Relaxed structures from a DFT study of InMe3 adsorbed on Ge(100)-(2×1), with one H on each dimer atom

They can include metastable forms and reference structures, such as a clean host or a free molecule. Learned potentials proposed many of the starting structures, and made any amorphous part.

A slab (C3Ge56H33In), relaxed in r2SCAN+rVV10 with the first 32 atoms held:
93
Lattice="11.3135 0 0 0 11.3135 0 0 0 32" pbc="T T F"
H 3.677 0.849 5.007
H 9.331 0.846 5
H 4.808 1.98 5.007
H 10.467 1.982 5
H 0.846 3.674 5
H 6.505 3.677 5.007
H 1.982 4.811 5
H 7.637 4.808 5.007
H 3.674 6.503 5
H 9.334 6.505 5.007
H 4.811 7.639 5
H 10.465 7.637 5.007
H 0.849 9.334 5.007
H 6.503 9.331 5
H 1.98 10.465 5.007
H 7.639 10.467 5
Ge 2.828 0 5.937
Ge 8.485 0 5.937
Ge 0 2.828 5.937
Ge 5.657 2.828 5.937
Ge 2.828 5.657 5.937
Ge 8.485 5.657 5.937
Ge 0 8.485 5.937
Ge 5.657 8.485 5.937
Ge 1.414 1.414 7.352
Ge 7.071 1.414 7.352
Ge 4.243 4.243 7.352
Ge 9.899 4.243 7.352
Ge 1.414 7.071 7.352
Ge 7.071 7.071 7.352
Ge 4.243 9.899 7.352
Ge 9.899 9.899 7.352
Ge 11.29 0.021 8.758
Ge 8.506 2.805 8.759
Ge 2.807 2.852 8.758
Ge 0.025 5.634 8.756
Ge 5.633 5.678 8.759
Ge 2.849 8.461 8.758
Ge 8.464 8.508 8.758
Ge 5.679 11.294 8.757
Ge 4.243 1.416 10.085
Ge 7.068 4.24 10.085
Ge 9.907 7.074 10.079
Ge 1.412 9.896 10.083
Ge 9.899 1.415 10.255
Ge 1.416 4.243 10.256
Ge 4.237 7.066 10.254
Ge 7.072 9.904 10.251
Ge 8.494 5.655 11.431
Ge 2.827 11.311 11.439
Ge 5.655 2.828 11.455
Ge 0.003 8.482 11.451
Ge 8.486 0.001 11.716
Ge 0.003 2.828 11.713
Ge 2.822 5.658 11.726
Ge 5.65 8.491 11.699
Ge 1.499 1.328 12.997
Ge 6.986 1.491 13.012
Ge 4.308 4.148 13.018
Ge 9.822 4.331 12.998
Ge 7.165 7.007 12.97
Ge 1.327 7.153 13.023
Ge 9.983 9.818 13.003
Ge 4.157 9.98 12.995
Ge 6.213 5.126 14.202
Ge 5.125 0.515 14.266
Ge 3.356 2.274 14.275
Ge 7.97 3.353 14.26
Ge 10.77 6.191 14.274
Ge 9.01 7.958 14.259
Ge 2.3 9.02 14.267
Ge 0.533 10.784 14.261
H 2.781 5.53 15.473
H 5.499 0.121 15.704
H 2.963 2.63 15.714
H 8.332 3.011 15.714
H 5.896 5.596 15.655
H 11.121 5.812 15.719
H 8.607 8.332 15.695
H 2.693 8.664 15.709
H 0.156 11.168 15.701
H 5.669 2.676 16.587
C 2.695 5.484 16.563
H 1.985 4.691 16.805
H 2.295 6.437 16.912
In 4.649 5.082 17.446
C 5.383 3.036 17.578
H 5.517 7.65 17.946
H 4.606 2.369 17.955
H 6.256 2.968 18.228
H 6.767 6.512 18.49
C 5.694 6.701 18.453
H 5.329 6.792 19.478

A slab (C3Ge56H33In), relaxed in r2SCAN+rVV10 with the first 32 atoms held:
93
Lattice="11.3135 0 0 0 11.3135 0 0 0 32" pbc="T T F"
H 3.677 0.849 5.007
H 9.331 0.846 5
H 4.808 1.98 5.007
H 10.467 1.982 5
H 0.846 3.674 5
H 6.505 3.677 5.007
H 1.982 4.811 5
H 7.637 4.808 5.007
H 3.674 6.503 5
H 9.334 6.505 5.007
H 4.811 7.639 5
H 10.465 7.637 5.007
H 0.849 9.334 5.007
H 6.503 9.331 5
H 1.98 10.465 5.007
H 7.639 10.467 5
Ge 2.828 0 5.937
Ge 8.485 0 5.937
Ge 0 2.828 5.937
Ge 5.657 2.828 5.937
Ge 2.828 5.657 5.937
Ge 8.485 5.657 5.937
Ge 0 8.485 5.937
Ge 5.657 8.485 5.937
Ge 1.414 1.414 7.352
Ge 7.071 1.414 7.352
Ge 4.243 4.243 7.352
Ge 9.899 4.243 7.352
Ge 1.414 7.071 7.352
Ge 7.071 7.071 7.352
Ge 4.243 9.899 7.352
Ge 9.899 9.899 7.352
Ge 11.29 0.021 8.758
Ge 8.504 2.807 8.757
Ge 2.808 2.852 8.758
Ge 0.023 5.636 8.758
Ge 5.633 5.678 8.759
Ge 2.851 8.46 8.756
Ge 8.464 8.508 8.759
Ge 5.68 11.292 8.759
Ge 4.245 1.417 10.084
Ge 7.069 4.242 10.085
Ge 9.902 7.073 10.083
Ge 1.411 9.892 10.078
Ge 9.895 1.413 10.25
Ge 1.419 4.248 10.254
Ge 4.241 7.07 10.256
Ge 7.07 9.899 10.255
Ge 8.487 5.658 11.439
Ge 2.83 11.304 11.431
Ge 5.657 2.83 11.455
Ge 0.003 8.482 11.451
Ge 8.484 -0.001 11.716
Ge 11.308 2.835 11.699
Ge 2.826 5.663 11.725
Ge 5.656 8.483 11.713
Ge 1.478 1.32 12.969
Ge 6.994 1.499 13.012
Ge 4.337 4.178 13.017
Ge 9.819 4.328 12.995
Ge 7.156 6.986 12.997
Ge 1.332 7.159 13.023
Ge 9.981 9.816 13.003
Ge 4.154 9.976 12.998
Ge 3.359 2.272 14.201
Ge 5.131 0.515 14.26
Ge 7.97 3.36 14.267
Ge 6.211 5.129 14.275
Ge 10.778 6.185 14.267
Ge 9.015 7.952 14.261
Ge 2.294 9.029 14.274
Ge 0.528 10.789 14.259
H 2.936 5.701 15.474
H 5.474 0.153 15.713
H 2.889 2.588 15.654
H 8.363 2.985 15.704
H 5.854 5.522 15.714
H 11.134 5.792 15.709
H 8.631 8.329 15.701
H 2.674 8.678 15.719
H 0.154 11.193 15.695
H 5.794 2.806 16.596
C 2.993 5.79 16.564
H 3.791 6.497 16.797
H 2.045 6.196 16.919
In 3.392 3.835 17.445
C 5.438 3.103 17.585
H 0.824 2.952 17.913
H 6.107 3.883 17.953
H 5.507 2.237 18.243
C 1.767 2.78 18.433
H 1.962 1.708 18.47
H 1.661 3.144 19.457

A slab (C3Ge56H33In), relaxed in r2SCAN+rVV10 with the first 32 atoms held:
93
Lattice="11.3135 0 0 0 11.3135 0 0 0 32" pbc="T T F"
H 3.677 0.849 5.007
H 9.331 0.846 5
H 4.808 1.98 5.007
H 10.467 1.982 5
H 0.846 3.674 5
H 6.505 3.677 5.007
H 1.982 4.811 5
H 7.637 4.808 5.007
H 3.674 6.503 5
H 9.334 6.505 5.007
H 4.811 7.639 5
H 10.465 7.637 5.007
H 0.849 9.334 5.007
H 6.503 9.331 5
H 1.98 10.465 5.007
H 7.639 10.467 5
Ge 2.828 0 5.937
Ge 8.485 0 5.937
Ge 0 2.828 5.937
Ge 5.657 2.828 5.937
Ge 2.828 5.657 5.937
Ge 8.485 5.657 5.937
Ge 0 8.485 5.937
Ge 5.657 8.485 5.937
Ge 1.414 1.414 7.352
Ge 7.071 1.414 7.352
Ge 4.243 4.243 7.352
Ge 9.899 4.243 7.352
Ge 1.414 7.071 7.352
Ge 7.071 7.071 7.352
Ge 4.243 9.899 7.352
Ge 9.899 9.899 7.352
Ge 11.285 0.028 8.761
Ge 2.813 2.831 8.759
Ge 8.511 2.803 8.757
Ge 0.014 5.657 8.759
Ge 5.635 5.678 8.757
Ge 2.854 8.458 8.758
Ge 8.487 8.498 8.756
Ge 5.654 11.302 8.757
Ge 4.206 1.383 10.138
Ge 7.073 4.239 10.077
Ge 9.932 7.104 10.137
Ge 1.414 9.899 10.077
Ge 1.412 4.243 10.203
Ge 7.076 9.904 10.19
Ge 9.897 1.419 10.266
Ge 4.244 7.066 10.255
Ge 5.653 2.824 11.441
Ge 8.493 5.655 11.44
Ge 0.046 8.542 11.526
Ge 2.772 11.263 11.527
Ge 0.026 2.856 11.685
Ge 2.809 5.626 11.678
Ge 5.701 8.498 11.655
Ge 8.454 11.292 11.675
Ge 1.442 1.351 13.037
Ge 6.991 1.491 12.987
Ge 4.318 4.156 12.988
Ge 9.828 4.326 12.993
Ge 7.153 6.989 12.978
Ge 1.362 7.118 13.017
Ge 4.223 9.944 12.989
Ge 9.947 9.869 13.022
Ge 7.955 3.36 14.243
Ge 6.187 5.125 14.239
Ge 9.001 7.967 14.246
Ge 5.127 0.53 14.255
Ge 3.352 2.296 14.254
Ge 10.773 6.198 14.267
Ge 3.024 8.316 14.346
Ge 11.122 0.171 14.439
H 10.026 1.276 14.479
H 4.062 7.234 14.708
H 5.501 0.158 15.705
H 3.013 2.685 15.705
H 8.319 2.991 15.693
H 5.819 5.5 15.686
H 11.134 5.823 15.719
H 8.595 8.319 15.689
H 2.397 10.168 15.94
C 2.424 9.083 16.066
H 1.446 8.676 16.328
H 3.136 8.842 16.854
In 0.264 10.981 16.979
H 10.461 8.498 17.357
H 2.597 0.928 17.647
H 1.262 2.061 17.857
C 1.58 1.033 18.028
C 10.46 9.405 17.96
H 9.424 9.719 18.093
H 10.894 9.192 18.938
H 1.575 0.826 19.098

A slab (C3Ge56H33In), relaxed in r2SCAN+rVV10 with the first 32 atoms held:
93
Lattice="11.3135 0 0 0 11.3135 0 0 0 32" pbc="T T F"
H 3.677 0.849 5.007
H 9.331 0.846 5
H 4.808 1.98 5.007
H 10.467 1.982 5
H 0.846 3.674 5
H 6.505 3.677 5.007
H 1.982 4.811 5
H 7.637 4.808 5.007
H 3.674 6.503 5
H 9.334 6.505 5.007
H 4.811 7.639 5
H 10.465 7.637 5.007
H 0.849 9.334 5.007
H 6.503 9.331 5
H 1.98 10.465 5.007
H 7.639 10.467 5
Ge 2.828 0 5.937
Ge 8.485 0 5.937
Ge 0 2.828 5.937
Ge 5.657 2.828 5.937
Ge 2.828 5.657 5.937
Ge 8.485 5.657 5.937
Ge 0 8.485 5.937
Ge 5.657 8.485 5.937
Ge 1.414 1.414 7.352
Ge 7.071 1.414 7.352
Ge 4.243 4.243 7.352
Ge 9.899 4.243 7.352
Ge 1.414 7.071 7.352
Ge 7.071 7.071 7.352
Ge 4.243 9.899 7.352
Ge 9.899 9.899 7.352
Ge 5.669 0.003 8.757
Ge 11.292 0.022 8.757
Ge 2.827 2.843 8.758
Ge 8.512 2.802 8.758
Ge -0.001 5.643 8.758
Ge 5.628 5.685 8.762
Ge 2.854 8.459 8.757
Ge 8.472 8.484 8.756
Ge 4.274 1.45 10.138
Ge 7.071 4.243 10.077
Ge 9.866 7.039 10.137
Ge 1.418 9.897 10.077
Ge 1.415 4.245 10.201
Ge 7.067 9.896 10.192
Ge 9.903 1.412 10.256
Ge 4.238 7.073 10.266
Ge 2.834 0.003 11.441
Ge 0.001 8.478 11.44
Ge 5.706 2.885 11.527
Ge 8.428 5.611 11.525
Ge 0.033 2.847 11.674
Ge 2.8 5.631 11.684
Ge 5.679 8.516 11.677
Ge 8.47 11.272 11.66
Ge 1.499 1.338 12.986
Ge 7.025 1.439 12.995
Ge 4.303 4.214 13.034
Ge 9.857 4.294 13.011
Ge 7.101 7.02 13.024
Ge 1.331 7.144 12.993
Ge 9.98 9.816 12.98
Ge 4.167 9.98 12.989
Ge 9.003 7.966 14.247
Ge 2.297 9.016 14.243
Ge 0.531 10.783 14.239
Ge 5.125 0.532 14.258
Ge 3.358 2.306 14.253
Ge 8.657 2.642 14.346
Ge 10.774 6.196 14.265
Ge 5.483 5.844 14.44
H 4.379 6.941 14.479
H 9.733 1.596 14.707
H 5.495 0.158 15.707
H 2.966 2.648 15.703
H 11.147 5.83 15.716
H 8.654 8.37 15.691
H 2.665 8.651 15.694
H 0.156 11.152 15.686
H 6.835 3.223 16.001
C 7.925 3.275 16.07
H 8.277 4.292 16.257
H 8.254 2.628 16.882
In 5.976 5.386 16.981
H 8.433 6.534 17.438
H 4.76 3.012 17.6
H 3.621 4.327 17.887
C 4.657 4.014 18.018
C 7.485 6.582 17.974
H 7.163 7.624 17.993
H 7.631 6.236 18.998
H 4.894 3.986 19.081

The free adsorbate (C3H9In), relaxed in r2SCAN+rVV10:
13
C3H9In
In -0.017 0.009 0.01
C -0.753 -1.896 -0.721
H -0.044 -2.688 -0.477
H -0.846 -1.866 -1.808
H -1.722 -2.15 -0.293
C -1.15 1.16 1.457
H -0.771 0.947 2.459
H -2.208 0.902 1.435
H -1.037 2.23 1.281
C 1.886 0.746 -0.727
H 2.649 -0.03 -0.652
H 1.792 1.01 -1.782
H 2.221 1.626 -0.18
